Relaxed crystal structures

K2ZnF4 (I4/mmm), relaxed in PBE0:
{"group": "I4/mmm", "cell": {"a": 4.081, "c": 13.144}, "sites": [["K", "4e", 0, 0, 0.3544], ["Zn", "2a", 0, 0, 0], ["F", "4c", 0, 0.5, 0], ["F", "4e", 0, 0, 0.1541]]}

KSbF6 (R-3), relaxed in PBE0:
{"group": "R-3", "cell": {"a": 6.453, "c": 15.699}, "sites": [["Sb", "3a", 0, 0, 0], ["K", "3b", 0, 0, 0.5], ["F", "18f", 0.1232, 0.2756, 0.0694]]}

KBiF6 (R-3), relaxed in PBE0:
{"group": "R-3", "cell": {"a": 6.58, "c": 16.054}, "sites": [["Bi", "3a", 0, 0, 0], ["K", "3b", 0, 0, 0.5], ["F", "18f", 0.1173, 0.2837, 0.0715]]}

KBiF6 (Fm-3m), relaxed in PBE0:
{"group": "Fm-3m", "cell": {"a": 9.308}, "sites": [["Bi", "4a", 0, 0, 0], ["K", "4b", 0.5, 0.5, 0.5], ["F", "24e", 0.2137, 0, 0]]}

KBiF6 (P312), relaxed in PBE0:
{"group": "P312", "cell": {"a": 5.875, "c": 5.673}, "sites": [["Bi", "1a", 0, 0, 0], ["K", "1d", "1/3", "2/3", 0.5], ["F", "6l", 0.0081, 0.279, 0.2051]]}

ZnF2 (P3221), relaxed in PBE0:
{"group": "P3_221", "cell": {"a": 5.687, "c": 6.36}, "sites": [["Zn", "3a", 0.4536, 0, "2/3"], ["F", "6c", 0.4175, 0.2934, 0.7722]]}

KB2F7 (R-3m), relaxed in PBE0:
{"group": "R-3m", "cell": {"a": 6.177, "c": 20.01}, "sites": [["K", "3b", 0, 0, 0.5], ["B", "6c", 0, 0, 0.0773], ["F", "3a", 0, 0, 0], ["F", "18h", 0.123, 0.246, 0.0948]]}

K2ThF6 (P-31m), relaxed in PBE0:
{"group": "P-31m", "cell": {"a": 6.384, "c": 5.315}, "sites": [["Th", "1a", 0, 0, 0], ["K", "2d", "1/3", "2/3", 0.5], ["F", "6k", 0.2883, 0, 0.2393]]}

KPbF3 (R3c), relaxed in PBE0:
{"group": "R3c", "cell": {"a": 6.656, "c": 15.842}, "sites": [["Pb", "6a", 0, 0, 0], ["K", "6a", 0, 0, 0.272], ["F", "18b", 0.0832, 0.3911, 0.0706]]}

KSnF3 (R3c), relaxed in PBE0:
{"group": "R3c", "cell": {"a": 6.984, "c": 15.388}, "sites": [["Sn", "6a", 0, 0, 0], ["K", "6a", 0, 0, 0.2701], ["F", "18b", 0.0891, 0.4524, 0.084]]}

KPbF3 (R-3), relaxed in PBE0:
{"group": "R-3", "cell": {"a": 6.667, "c": 15.816}, "sites": [["K", "6c", 0, 0, 0.3693], ["Pb", "6c", 0, 0, 0.1393], ["F", "18f", 0.2516, -0.0121, 0.2346]]}

KPbF3 (Cmc21), relaxed in PBE0:
{"group": "Cmc2_1", "cell": {"a": 3.664, "b": 12.116, "c": 8.794}, "sites": [["Pb", "4a", 0, 0.0116, 0.02], ["K", "4a", 0, 0.2507, 0.2809], ["F", "4a", 0, 0.9075, 0.2834], ["F", "4a", 0, 0.6467, 0.0666], ["F", "4a", 0, 0.608, 0.433]]}
